Relaxed surfaces of Ta15GeSnC14 (P21/m)

Miller indices refer to the conventional cell with roughly a = 5.5 Å, b = 3.2 Å, c = 42.9 Å, beta = 90.0°. A slab's termination, or an adsorbate's site, needn't be the most stable one. Unless it was free, the lattice is the bulk crystal's, which may come from another functional.

A (001) slab (28 C, 2 Ge, 2 Sn and 30 Ta atoms), relaxed in r2SCAN:
62
Lattice="3.1618 0 0 0 5.4692 0 0 0 55.4326" pbc="T T F"
Sn 0.79 1.461 7.165
Ge 2.371 4.105 7.59
Ta 2.371 0.444 9.766
Ta 0.79 3.18 9.785
C 0.79 5.009 10.942
C 2.371 2.269 10.953
Ta 0.79 1.355 12.234
Ta 2.371 4.1 12.236
C 2.371 0.45 13.544
C 0.79 3.184 13.542
Ta 2.371 2.271 14.868
Ta 0.79 5.01 14.872
C 0.79 1.363 16.123
C 2.371 4.095 16.123
Ta 2.371 0.452 17.397
Ta 0.79 3.184 17.398
C 2.371 2.275 18.706
C 0.79 5.009 18.705
Ta 0.79 1.365 19.999
Ta 2.371 4.099 20
C 2.371 0.453 21.277
C 0.79 3.187 21.278
Ta 2.371 2.275 22.56
Ta 0.79 5.009 22.561
C 0.79 1.366 23.853
C 2.371 4.1 23.853
Ta 2.371 0.456 25.143
Ta 0.79 3.191 25.142
C 2.371 2.278 26.429
C 0.79 5.012 26.43
Ta 0.79 1.367 27.717
Ta 2.371 4.102 27.716
C 2.371 0.457 29.003
C 0.79 3.191 29.003
Ta 2.371 2.279 30.291
Ta 0.79 5.013 30.29
C 0.79 1.37 31.58
C 2.371 4.104 31.58
Ta 2.371 0.46 32.871
Ta 0.79 3.194 32.872
C 2.371 2.282 34.155
C 0.79 5.016 34.156
Ta 0.79 1.37 35.432
Ta 2.371 4.104 35.433
C 2.371 0.46 36.727
C 0.79 3.194 36.726
Ta 2.371 2.285 38.034
Ta 0.79 5.017 38.035
C 0.79 1.374 39.31
C 2.371 4.106 39.309
Ta 2.371 0.459 40.56
Ta 0.79 3.199 40.565
C 2.371 2.286 41.891
C 0.79 5.019 41.889
Ta 0.79 1.369 43.197
Ta 2.371 4.114 43.198
C 2.371 0.46 44.491
C 0.79 3.2 44.48
Ta 2.371 2.289 45.648
Ta 0.79 5.025 45.666
Ge 0.79 1.364 47.843
Sn 2.371 4.008 48.268

A (11-3) slab (112 C, 8 Ge, 8 Sn and 120 Ta atoms), relaxed in r2SCAN:
248
Lattice="6.3173 0 0 1.3048 43.7007 0 0 0 25.6617" pbc="T T F"
Ta 6.823 43.597 7.688
C 2.282 17.195 7.88
C 5.443 17.167 7.872
Sn 5.346 23.261 7.917
Ta 2.113 38.186 7.923
Ta 5.267 38.187 7.923
C 0.729 11.881 7.965
C 3.887 11.88 7.965
Ta 3.711 32.967 8.048
Ta 6.872 32.965 8.047
C 0.699 1.115 8.137
C 4.016 1.115 8.134
C 2.333 6.522 8.09
C 5.493 6.549 8.093
Ta 2.157 27.746 8.073
Ta 5.314 27.753 8.073
C 3.687 39.549 8.216
C 6.847 39.535 8.217
C 2.129 34.336 8.338
C 5.29 34.333 8.342
Ta 0.687 18.301 8.428
Ta 3.879 18.303 8.434
Ge 2.197 23.397 8.35
C 3.732 29.111 8.429
C 6.892 29.109 8.436
Sn 2.262 20.748 8.488
Ta 2.311 13.06 8.582
Ta 5.47 13.058 8.584
Ge 5.431 20.596 8.607
Ta 0.753 7.725 8.688
Ta 3.921 7.725 8.687
Ta 2.357 2.406 8.872
Ta 5.513 2.532 8.949
Ta 2.129 40.901 9.044
Ta 5.239 40.903 9.043
C 0.718 14.596 9.129
C 3.875 14.596 9.128
Ta 3.741 25.421 9.116
Ta 6.923 25.4 9.141
Ta 3.706 35.685 9.126
Ta 6.865 35.684 9.124
C 2.322 9.278 9.193
C 5.481 9.278 9.193
Ta 2.15 30.464 9.208
Ta 5.308 30.46 9.209
C 0.773 3.922 9.318
C 3.925 3.921 9.316
C 6.835 42.447 9.428
C 3.678 42.39 9.506
Ta 0.737 10.693 9.623
Ta 3.899 10.692 9.62
Ta 2.295 16.01 9.609
Ta 5.446 16.002 9.613
Ta 2.344 5.375 9.746
C 2.119 37.201 9.713
C 5.279 37.201 9.712
Ta 5.501 5.4 9.81
C 3.723 31.979 9.822
C 6.88 31.978 9.822
C 2.169 26.717 9.894
C 5.326 26.717 9.883
Ta 0.853 0.061 10.138
Ta 3.884 0.066 10.144
C 0.705 17.501 10.397
C 3.867 17.481 10.398
Ta 3.694 38.623 10.431
Ta 6.853 38.627 10.417
C 2.31 12.191 10.47
C 5.47 12.189 10.47
C 0.766 6.894 10.589
C 3.906 6.894 10.589
Ta 3.739 28.154 10.593
Ta 6.9 28.154 10.588
Ta 2.137 33.425 10.552
Ta 5.295 33.423 10.554
C 2.359 1.618 10.759
C 5.516 1.656 10.803
C 2.102 40.109 10.973
C 5.273 40.11 10.973
Ta 5.42 18.85 11.115
Ta 2.306 18.865 11.107
C 3.71 34.878 11.128
C 6.869 34.877 11.127
Ta 0.725 13.674 11.197
Ta 3.881 13.666 11.197
Sn 3.788 23.545 11.184
Ge 6.942 23.793 11.177
C 2.154 29.631 11.203
C 5.314 29.628 11.201
Ta 2.329 8.401 11.297
Ta 5.485 8.401 11.303
Sn 0.671 21.189 11.435
Ta 0.789 3.133 11.499
Ta 3.913 3.135 11.5
Ta 6.84 41.612 11.519
Ge 3.86 20.958 11.617
Ta 2.128 36.32 11.706
Ta 5.282 36.319 11.706
Ta 3.681 41.525 11.666
C 0.745 9.818 11.839
C 3.9 9.817 11.839
C 2.296 15.103 11.764
C 5.46 15.104 11.766
Ta 3.727 31.1 11.804
Ta 6.888 31.098 11.805
Ta 2.159 25.915 11.865
Ta 5.344 25.912 11.864
C 2.346 4.551 12.005
C 5.505 4.566 11.957
C 2.093 43.013 12.203
C 5.259 43.012 12.205
Ta 2.319 11.242 12.439
Ta 5.474 11.242 12.437
Ta 0.719 16.523 12.389
Ta 3.866 16.515 12.387
C 3.699 37.745 12.417
C 6.858 37.751 12.415
C 2.143 32.496 12.524
C 5.302 32.495 12.524
Ta 0.769 5.969 12.581
Ta 3.915 5.969 12.582
C 3.748 27.224 12.598
C 6.906 27.227 12.6
Ta 2.365 0.755 12.807
Ta 5.523 0.759 12.855
C 0.732 12.719 13.138
C 3.89 12.72 13.138
C 2.286 17.988 13.062
C 5.445 17.991 13.064
Ta 2.105 39.246 13.081
Ta 5.277 39.246 13.08
C 2.334 7.464 13.247
C 5.493 7.47 13.245
Ta 3.718 33.973 13.225
Ta 6.873 33.973 13.222
Ta 2.156 28.692 13.273
Ta 5.326 28.7 13.275
C 0.782 2.202 13.459
C 3.934 2.203 13.457
C 3.687 40.649 13.705
C 6.846 40.664 13.657
Ta 0.716 19.3 13.797
Ta 3.848 19.303 13.798
C 2.13 35.397 13.822
C 5.292 35.398 13.823
Ta 2.305 14.117 13.857
Ta 5.465 14.115 13.858
C 3.733 30.111 13.895
C 6.896 30.112 13.898
Ta 5.511 3.69 13.996
Ta 0.747 8.895 13.956
Ta 3.91 8.896 13.956
Ge 5.332 24.257 14.045
Ta 2.353 3.603 14.142
Sn 2.204 24.026 14.226
Ta 2.086 42.082 14.162
Ta 5.28 42.08 14.162
Ta 3.707 36.814 14.359
Ta 6.863 36.814 14.365
C 2.323 10.338 14.535
C 5.482 10.337 14.534
C 0.721 15.584 14.459
C 3.878 15.587 14.461
Ge 2.25 21.422 14.485
Sn 5.405 21.67 14.478
Ta 3.772 26.365 14.547
Ta 2.15 31.541 14.464
Ta 5.311 31.549 14.465
Ta 6.887 26.35 14.555
C 0.773 5.106 14.688
C 3.919 5.105 14.689
C 3.676 43.559 14.858
C 6.833 43.597 14.903
Ta 0.738 11.79 15.11
Ta 3.897 11.792 15.108
Ta 2.292 17.061 15.074
Ta 5.454 17.061 15.069
C 2.108 38.321 15.073
C 5.286 38.321 15.073
Ta 2.34 6.588 15.244
Ta 5.498 6.592 15.231
C 3.722 33.026 15.191
C 6.882 33.024 15.192
C 2.17 27.714 15.264
C 5.326 27.734 15.264
Ta 4.003 1.448 15.518
Ta 0.717 1.453 15.524
C 2.312 13.237 15.84
C 5.47 13.236 15.839
C 0.706 18.498 15.768
C 3.866 18.499 15.779
C 0.756 8.014 15.949
C 3.913 8.014 15.95
Ta 3.691 39.815 15.852
Ta 6.848 39.84 15.916
Ta 3.746 29.213 16.049
Ta 2.138 34.522 16.039
Ta 5.293 34.523 16.042
Ta 6.897 29.205 16.053
C 2.357 2.768 16.234
C 5.515 2.825 16.155
C 2.102 41.293 16.344
C 5.267 41.294 16.345
Ta 2.327 9.531 16.538
Ta 5.486 9.53 16.536
Ta 0.725 14.751 16.454
Ta 3.884 14.755 16.453
Ta 2.269 19.815 16.521
Ta 5.452 19.794 16.546
C 2.157 30.619 16.532
C 5.317 30.62 16.534
C 3.712 35.937 16.469
C 6.87 35.937 16.468
Ta 0.746 4.314 16.618
Ta 3.954 4.312 16.618
Ta 3.679 42.683 16.712
Ta 6.835 42.809 16.789
Ta 2.122 37.49 16.974
Ta 5.271 37.49 16.975
Ge 3.762 24.619 17.055
Ta 3.722 32.157 17.078
Ta 6.881 32.155 17.08
C 2.3 16.106 17.226
C 5.46 16.104 17.232
Sn 6.93 24.467 17.174
Ta 2.188 26.914 17.234
Ta 5.313 26.912 17.228
C 0.746 10.879 17.324
C 3.903 10.882 17.32
Ge 0.677 21.818 17.311
C 2.346 5.68 17.445
C 5.505 5.666 17.445
C 0.871 0.399 17.525
C 3.871 0.4 17.528
Ta 2.32 12.25 17.614
Ta 5.481 12.248 17.614
Ta 0.718 17.469 17.589
Ta 3.879 17.462 17.589
C 3.7 38.666 17.569
C 6.859 38.693 17.572
Ta 0.761 7.029 17.738
Ta 3.925 7.028 17.738
Sn 3.846 21.954 17.744
C 2.146 33.334 17.696
C 5.306 33.336 17.697
C 3.75 28.048 17.789
C 6.911 28.02 17.782
Ta 2.37 1.618 17.974

A (103) slab (84 C, 6 Ge, 6 Sn and 90 Ta atoms), relaxed in r2SCAN:
186
Lattice="3.1618 0 0 0 46.0887 0 0 0 30.1757" pbc="T T F"
C 2.371 36.351 7.647
Ta 0.79 8.076 7.754
C 2.371 9.484 7.858
Sn 2.371 18.748 7.883
C 0.79 28.048 7.876
Ta 2.371 45.995 7.965
C 0.79 1.291 8.081
Ta 0.79 37.645 8.057
Ta 2.371 29.346 8.278
C 2.371 39.245 8.336
Ta 0.79 10.975 8.468
Ta 0.79 21.207 8.527
C 0.79 30.962 8.525
C 2.371 12.542 8.61
Ta 2.371 2.804 8.704
C 2.371 22.608 8.7
C 0.79 4.341 8.833
Ge 2.371 16.118 8.752
Ta 0.79 40.666 8.877
C 2.371 42.238 9.035
Ta 0.79 13.927 9.061
Ta 2.371 32.369 9.059
Ta 2.371 5.757 9.33
Ta 0.79 24.096 9.315
C 0.79 33.928 9.252
Ta 2.371 35.434 9.446
C 2.371 25.633 9.488
Ta 0.79 43.653 9.543
C 0.79 7.391 9.674
Ta 0.79 27.148 9.687
C 2.371 45.286 9.874
C 0.79 37.04 10.043
Ta 2.371 8.909 10.146
C 2.371 28.768 10.262
Ta 0.79 0.715 10.378
C 0.79 10.488 10.464
Ta 2.371 38.578 10.567
C 2.371 2.272 10.691
Ge 0.79 19.895 10.72
Ta 0.79 30.329 10.771
Ta 2.371 12.029 10.9
C 0.79 40.127 10.854
Ta 2.371 22.115 10.963
C 2.371 31.879 11.05
Ta 0.79 3.788 11.14
C 0.79 13.574 11.153
C 0.79 23.604 11.347
Ta 2.371 41.648 11.335
C 2.371 5.333 11.437
Sn 0.79 17.383 11.52
Ta 0.79 33.424 11.543
Ta 2.371 14.986 11.635
C 0.79 43.2 11.618
Ta 0.79 6.88 11.814
Ta 2.371 25.164 11.753
C 2.371 34.94 11.795
Ta 2.371 44.738 12.016
C 0.79 26.691 12.053
Ta 0.79 36.435 12.198
C 2.371 8.381 12.274
Ta 2.371 28.229 12.385
C 0.79 0.165 12.485
Ta 0.79 9.923 12.581
C 2.371 37.998 12.642
Ta 2.371 1.728 12.823
C 0.79 29.744 12.866
C 2.371 11.459 13.033
Ta 0.79 39.559 12.996
Ta 2.371 31.288 13.186
C 0.79 3.237 13.266
Ta 0.79 13.021 13.357
Sn 2.371 20.7 13.421
C 2.371 41.083 13.449
Ta 0.79 23.213 13.467
Ta 2.371 4.779 13.626
C 0.79 32.843 13.633
C 2.371 14.532 13.746
Ta 0.79 42.643 13.777
C 2.371 24.641 13.871
C 0.79 6.315 14.003
Ta 2.371 34.402 14.012
Ta 0.79 15.956 14.214
Ge 2.371 18.17 14.248
C 2.371 44.161 14.217
Ta 0.79 26.144 14.265
Ta 2.371 7.832 14.44
C 0.79 35.917 14.391
C 2.371 27.693 14.623
Ta 0.79 45.677 14.615
Ta 2.371 37.422 14.738
C 0.79 9.382 14.778
C 2.371 1.149 14.998
Ta 0.79 29.243 14.969
Ta 2.371 10.895 15.207
C 0.79 38.99 15.177
Ta 0.79 2.717 15.437
C 2.371 30.756 15.397
C 0.79 12.445 15.552
Ta 2.371 40.551 15.561
Ta 0.79 32.307 15.736
C 2.371 4.221 15.784
Ta 2.371 13.994 15.911
Ge 0.79 21.969 15.928
Ta 2.371 24.182 15.962
C 0.79 42.067 15.958
Ta 0.79 5.736 16.164
C 2.371 33.823 16.173
C 0.79 15.498 16.304
C 0.79 25.606 16.43
Ta 2.371 43.584 16.398
C 2.371 7.296 16.542
Ta 0.79 35.359 16.55
Ta 2.371 16.925 16.709
C 0.79 45.144 16.727
Sn 0.79 19.439 16.755
Ta 2.371 27.117 16.819
C 2.371 36.902 16.91
Ta 0.79 8.85 16.989
C 0.79 28.68 17.142
Ta 2.371 0.58 17.179
C 2.371 10.394 17.309
Ta 0.79 38.41 17.352
C 0.79 2.14 17.534
Ta 2.371 30.216 17.595
C 2.371 39.973 17.691
Ta 0.79 11.909 17.791
C 0.79 31.757 17.901
Ta 2.371 3.703 17.978
C 2.371 13.448 18.122
Ta 0.79 41.489 18.16
C 0.79 5.198 18.38
Ta 0.79 14.975 18.423
Ta 2.371 33.259 18.361
Ta 0.79 25.152 18.541
Ta 2.371 6.714 18.632
C 2.371 43.028 18.557
Sn 2.371 22.756 18.655
C 0.79 34.806 18.739
C 2.371 16.535 18.828
Ta 0.79 44.579 18.841
C 2.371 26.565 19.023
Ta 2.371 36.35 19.035
C 0.79 8.26 19.126
Ta 0.79 18.023 19.213
C 2.371 0.012 19.321
Ta 0.79 28.11 19.275
Ta 2.371 9.809 19.405
Ge 2.371 20.244 19.456
C 0.79 37.866 19.485
Ta 0.79 1.561 19.609
C 2.371 29.65 19.711
Ta 2.371 39.424 19.798
C 0.79 11.37 19.914
Ta 0.79 31.23 20.03
C 2.371 3.099 20.132
C 0.79 40.941 20.302
Ta 2.371 12.99 20.489
C 2.371 32.747 20.501
Ta 2.371 42.574 20.633
Ta 0.79 4.705 20.73
C 0.79 14.506 20.688
Ta 0.79 34.382 20.846
C 2.371 6.21 20.924
Ta 2.371 16.042 20.86
Ta 0.79 7.769 21.117
Ta 2.371 26.212 21.114
C 0.79 43.989 21.141
C 2.371 35.798 21.342
Ta 2.371 45.562 21.299
Ge 0.79 24.02 21.424
C 0.79 17.531 21.476
Ta 0.79 37.335 21.471
Ta 2.371 18.932 21.649
C 0.79 27.596 21.565
C 2.371 9.176 21.651
Ta 2.371 29.164 21.707
C 0.79 0.893 21.839
Ta 0.79 10.792 21.898
Ta 2.371 2.493 22.118
C 2.371 38.847 22.094
Ta 0.79 40.232 22.211
C 2.371 12.09 22.3
Sn 0.79 21.391 22.293
C 0.79 30.655 22.318
Ta 2.371 32.063 22.422
C 0.79 3.787 22.528

A (21-2) slab (140 C, 10 Ge, 10 Sn and 150 Ta atoms), relaxed in r2SCAN:
310
Lattice="8.3605 0 0 3.3774 43.1285 0 0 0 25.9819" pbc="T T F"
Ta 10.087 37.78 7.785
C 8.457 39.036 7.78
Ta 3.503 32.613 7.986
C 10.251 33.861 7.977
C 9.189 17.031 8.103
Sn 5.834 20.346 8.104
Ge 5.208 23.022 8.085
Ta 5.231 27.452 8.115
C 2.628 11.779 8.225
C 3.616 28.697 8.171
Ta 6.677 40.333 8.211
C 4.899 41.641 8.164
C 4.404 6.519 8.424
Ta 8.422 35.148 8.391
C 6.586 36.388 8.392
Ta 7.64 18.186 8.512
Ta 3.526 25.024 8.522
C 6.319 1.15 8.563
Ta 9.337 12.984 8.589
C 7.56 14.239 8.599
Sn 8.549 23.039 8.579
Ta 10.205 30.008 8.575
C 8.367 31.249 8.602
Ta 11.496 42.937 8.599
C 11.367 39.011 8.716
Ta 2.753 7.722 8.764
C 0.97 8.996 8.776
C 10.102 26.098 8.765
Ta 4.844 37.614 8.753
C 4.77 33.849 8.946
Ta 4.571 2.427 8.987
C 2.748 3.711 8.978
Ta 5.793 15.51 9.008
C 3.984 16.798 9.033
Ta 6.615 32.49 8.962
Ta 8.347 27.334 9.121
C 6.538 28.703 9.087
Ta 9.557 40.305 9.136
Ta 7.546 10.28 9.175
C 5.777 11.572 9.206
Ta 2.226 17.906 9.243
C 7.804 41.664 9.198
Ge 8.88 20.316 9.311
Ta 2.993 35.165 9.288
Ta 0.951 5.071 9.373
C 7.548 6.339 9.402
Ta 3.968 12.755 9.424
Ta 6.489 25.015 9.448
C 9.573 36.535 9.417
Ta 4.774 30.005 9.482
Ta 7.738 37.791 9.538
Ta 5.989 42.905 9.534
C 0.874 1.155 9.597
Ta 5.726 7.528 9.608
C 2.119 14.258 9.634
C 2.989 31.378 9.621
Ta 8.72 15.653 9.745
C 3.892 9.019 9.788
Ta 2.172 10.465 9.765
C 4.735 26.216 9.766
Ta 9.525 32.662 9.758
C 5.996 39.154 9.797
Ta 7.431 2.412 9.916
Ta 4.149 40.386 9.888
C 5.671 3.782 9.989
Ta 3.944 5.19 9.971
Sn 3.318 20.434 10.008
Ta 2.937 27.512 9.987
C 7.771 33.996 10.009
C 6.917 16.905 10.061
Ge 3.012 23.076 10.137
C 8.706 11.706 10.18
Ta 5.116 18.14 10.221
C 9.532 28.835 10.186
Ta 5.941 35.237 10.176
C 10.847 41.823 10.211
Ta 6.885 13.017 10.327
Ta 7.702 30.076 10.33
Ta 8.975 43.035 10.317
C 2.118 6.48 10.373
C 4.239 36.648 10.445
Ta 8.67 7.842 10.509
C 3.9 1.324 10.612
C 5.157 14.371 10.602
Ta 9.555 25.039 10.593
C 6.007 31.483 10.64
Ta 2.065 2.602 10.689
Ta 10.759 37.926 10.693
C 6.918 9.152 10.764
Ta 3.333 15.595 10.789
C 7.758 26.244 10.781
Ta 5.105 10.394 10.929
Ta 4.163 32.757 10.902
C 9.001 39.269 10.872
C 0.342 3.967 11
Ta 5.952 27.569 11.033
Ta 6.884 5.214 11.147
C 1.575 17.006 11.059
C 10.765 34.12 11.089
Ta 7.223 40.554 11.134
C 3.357 11.788 11.196
Ta 8.123 18.229 11.326
Sn 6.134 22.931 11.251
C 4.184 28.963 11.251
Ta 8.964 35.448 11.26
C 5.438 41.894 11.255
C 5.121 6.587 11.387
Ge 6.282 20.281 11.37
Ta 10.719 30.306 11.442
Ta 0.295 0.105 11.53
Ta 1.517 13.103 11.482
C 7.198 36.737 11.493
C 6.865 1.413 11.646
Ta 4.17 25.191 11.577
Ta 3.271 7.916 11.657
C 8.132 14.465 11.672
C 8.966 31.581 11.693
Ta 5.453 38.086 11.666
C 1.534 9.249 11.829
C 2.381 26.375 11.837
Ta 5.058 2.757 11.922
Ta 6.364 15.799 11.915
Ta 7.213 32.903 11.878
C 3.629 39.375 11.862
C 3.301 4.066 12.037
Ta 8.139 10.597 12.039
Ta 10.281 40.778 12.044
C 4.55 17.117 12.084
Ta 8.967 27.726 12.053
C 5.403 34.214 12.101
Ta 1.554 5.407 12.225
C 8.439 42.033 12.242
C 6.329 11.901 12.253
Ta 2.774 18.348 12.309
C 7.175 29.037 12.265
Ta 3.658 35.571 12.253
Ta 4.578 13.23 12.401
Sn 9.273 20.611 12.408
Ge 9.042 23.223 12.425
Ta 3.306 0.271 12.488
C 8.099 6.712 12.453
Ta 5.422 30.394 12.459
C 10.187 36.854 12.506
C 1.507 1.564 12.646
Ta 6.35 8.069 12.58
Ta 7.2 25.265 12.624
C 2.763 14.542 12.691
C 3.592 31.676 12.696
C 5.382 26.48 12.849
Ta 8.391 38.18 12.757
Ta 8.112 2.911 12.869
C 4.536 9.355 12.85
Ta 9.356 15.885 12.902
C 6.617 39.483 12.937
C 6.307 4.207 13.045
Ta 2.747 10.659 13.008
Ta 10.177 33.031 12.974
C 7.543 17.21 13.133
Ta 3.569 27.805 13.079
C 8.388 34.336 13.131
Ta 4.813 40.779 13.113
Ta 4.533 5.51 13.225
C 0.972 12.015 13.286
C 10.161 29.148 13.291
C 11.417 42.126 13.336
Ta 5.725 18.426 13.358
Ta 6.574 35.621 13.401
Ta 6.241 0.291 13.494
C 2.738 6.836 13.476
Ta 7.502 13.296 13.523
C 4.825 36.978 13.529
Ge 3.882 20.468 13.557
Sn 3.651 23.079 13.574
Ta 8.346 30.461 13.581
C 4.486 1.657 13.74
Ta 0.905 8.119 13.729
C 5.749 14.653 13.717
Ta 10.15 25.342 13.673
C 6.596 31.789 13.729
Ta 3.01 38.284 13.756
Ta 2.643 2.912 13.938
C 7.521 9.476 13.881
Ta 3.958 15.964 13.929
C 8.374 26.573 13.898
Ta 4.785 33.093 13.942
C 9.623 39.624 13.945
C 0.934 4.316 14.12
Ta 5.712 10.787 14.104
C 2.183 17.315 14.145
Ta 6.56 27.891 14.067
Ta 7.866 40.934 14.06
C 3.029 34.441 14.153
Ta 7.471 5.604 14.316
C 3.958 12.109 14.289
C 4.792 29.225 14.31
Ta 9.653 35.774 14.325
C 6.059 42.277 14.335
Ta 8.754 18.5 14.405
Ta 0.891 0.457 14.452
C 5.727 6.953 14.489
Ta 2.205 13.385 14.54
Ta 3.047 30.587 14.5
Ge 6.643 23.409 14.612
C 7.803 37.103 14.595
C 7.486 1.796 14.727
Ta 3.961 8.242 14.722
C 8.74 14.727 14.731
Sn 6.79 20.759 14.731
Ta 4.801 25.461 14.656
Ta 5.701 3.136 14.848
C 9.567 31.903 14.786
Ta 6.041 38.477 14.835
C 2.159 9.571 14.893
Ta 6.972 16.121 14.949
C 2.988 26.685 14.923
C 4.222 39.723 14.982
C 3.924 4.422 15.11
Ta 8.762 10.933 15.08
Ta 7.82 33.296 15.053
C 5.166 17.446 15.201
Ta 9.592 28.095 15.193
C 6.006 34.538 15.218
Ta 2.165 5.765 15.289
C 6.917 12.208 15.342
Ta 10.859 41.089 15.293
Ta 3.369 18.652 15.389
C 7.768 29.319 15.38
C 9.024 42.366 15.37
C 8.685 7.042 15.537
Ta 4.254 35.848 15.473
C 10.806 37.21 15.609
Ta 3.949 0.656 15.665
Ta 5.222 13.615 15.652
Ta 6.04 30.673 15.655
C 2.078 1.867 15.771
Ta 6.983 8.453 15.806
C 3.392 14.855 15.796
Ge 9.912 20.614 15.845
Ta 7.809 25.55 15.761
C 4.218 31.985 15.802
C 6.007 26.785 15.921
C 5.153 9.694 15.973
Ta 1.626 16.179 15.995
Sn 9.606 23.256 15.973
Ta 8.98 38.5 16.011
C 7.253 39.908 15.993
Ta 0.415 3.304 16.094
Ta 5.493 41.278 16.066
C 6.928 4.537 16.184
Ta 3.399 11.028 16.224
C 8.19 17.474 16.216
Ta 4.205 28.037 16.237
Ta 10.752 33.225 16.217
C 9.032 34.671 16.194
C 2.445 29.432 16.348
Ta 6.935 0.786 16.448
Ta 5.186 5.9 16.444
C 1.574 12.312 16.361
Ta 7.199 36.163 16.374
C 3.69 42.535 16.385
Ta 8.15 13.685 16.5
Ta 6.435 18.675 16.534
C 3.352 7.155 16.565
Ta 8.957 30.935 16.558
C 5.376 37.352 16.58
Ta 3.613 38.619 16.609
Ta 1.571 8.525 16.694
Ge 4.044 23.374 16.671
Ta 2.338 25.785 16.738
C 5.12 2.026 16.784
Ta 3.367 3.385 16.846
C 7.148 32.118 16.776
Ta 5.378 33.41 16.807
C 6.386 14.988 16.895
Ta 4.578 16.356 16.861
C 8.94 26.892 16.949
C 8.155 9.841 17.035
Ta 6.31 11.201 17.019
Ta 7.131 28.181 16.974
C 10.176 39.979 17.004
Ta 8.354 41.263 16.995
Ta 8.081 6.076 17.229
C 2.822 17.592 17.217
C 3.594 34.694 17.205
Ta 10.172 35.969 17.218
C 1.557 4.679 17.266
Ta 1.428 0.753 17.383
C 4.558 12.442 17.38
Ta 2.719 13.682 17.406
Sn 4.375 20.652 17.403
C 5.364 29.452 17.383
Ta 3.587 30.706 17.393
C 6.605 42.54 17.418
Ta 9.399 18.666 17.46
Ta 5.284 25.504 17.47
C 6.339 7.302 17.59
Ta 4.502 8.542 17.591
C 8.521 37.171 17.558
C 8.025 2.05 17.818
Ta 6.247 3.358 17.771
C 9.308 14.994 17.811
C 10.297 31.911 17.757
Ta 7.693 16.238 17.867
Ge 7.716 20.668 17.897
Sn 7.09 23.344 17.877
C 3.735 26.659 17.879
C 2.673 9.829 18.004
Ta 1.061 11.077 17.996
C 4.467 4.654 18.202
Ta 2.837 5.911 18.197
